Relaxed structures: LaCo4Al

In LaCo4Al, a fraction x of the Al atoms was replaced by Ga. Every composition used one cell of 12 atoms with 2 of these sites, and the atoms and the lattice relaxed.

LaCo4Al (Cmmm), spin-polarized, relaxed in r2SCAN:
{"group": "Cmmm", "cell": {"a": 5.076, "b": 9.237, "c": 3.981}, "sites": [["Al", "2c", 0, 0.5, 0.5], ["Co", "4f", 0.25, 0.25, 0.5], ["Co", "4i", 0, 0.3053, 0], ["La", "2a", 0, 0, 0]]}

LaCo4Al (Cmmm), spin-polarized, relaxed in PBEsol:
{"group": "Cmmm", "cell": {"a": 4.96, "b": 8.737, "c": 3.991}, "sites": [["Al", "2c", 0, 0.5, 0.5], ["Co", "4f", 0.25, 0.25, 0.5], ["Co", "4i", 0, 0.3061, 0], ["La", "2a", 0, 0, 0]]}

LaCo4Al (Cmmm), spin-polarized, relaxed in HSE06:
{"group": "Cmmm", "cell": {"a": 5.177, "b": 9.412, "c": 4.12}, "sites": [["Al", "2c", 0, 0.5, 0.5], ["Co", "4f", 0.25, 0.25, 0.5], ["Co", "4i", 0, 0.3116, 0], ["La", "2a", 0, 0, 0]]}

La2Co8AlGa (Immm), spin-polarized, relaxed in PBEsol:
{"group": "Immm", "cell": {"a": 4.945, "b": 7.985, "c": 8.74}, "sites": [["Al", "2c", 0, 0, 0.5], ["Co", "8l", 0, 0.2491, 0.3066], ["Co", "8m", 0.2496, 0.5, 0.2496], ["Ga", "2b", 0, 0.5, 0.5], ["La", "4g", 0, 0.2482, 0]]}

La2Co8AlGa (Immm), spin-polarized, relaxed in HSE06:
{"group": "Immm", "cell": {"a": 5.159, "b": 8.244, "c": 9.415}, "sites": [["Al", "2c", 0, 0, 0.5], ["Co", "8l", 0, 0.2497, 0.3116], ["Co", "8m", 0.2498, 0, 0.2506], ["Ga", "2b", 0, 0.5, 0.5], ["La", "4g", 0, 0.2477, 0]]}

LaCo4Ga (Cmmm), spin-polarized, relaxed in r2SCAN:
{"group": "Cmmm", "cell": {"a": 5.021, "b": 9.281, "c": 4.0}, "sites": [["Co", "4f", 0.25, 0.25, 0.5], ["Co", "4i", 0, 0.3061, 0], ["Ga", "2c", 0, 0.5, 0.5], ["La", "2a", 0, 0, 0]]}

LaCo4Ga (Cmmm), spin-polarized, relaxed in PBEsol:
{"group": "Cmmm", "cell": {"a": 4.934, "b": 8.733, "c": 3.992}, "sites": [["Co", "4f", 0.25, 0.25, 0.5], ["Co", "4i", 0, 0.3072, 0], ["Ga", "2c", 0, 0.5, 0.5], ["La", "2a", 0, 0, 0]]}

LaCo4Ga (Cmmm), spin-polarized, relaxed in HSE06:
{"group": "Cmmm", "cell": {"a": 5.147, "b": 9.416, "c": 4.12}, "sites": [["Co", "4f", 0.25, 0.25, 0.5], ["Co", "4i", 0, 0.3114, 0], ["Ga", "2c", 0, 0.5, 0.5], ["La", "2a", 0, 0, 0]]}
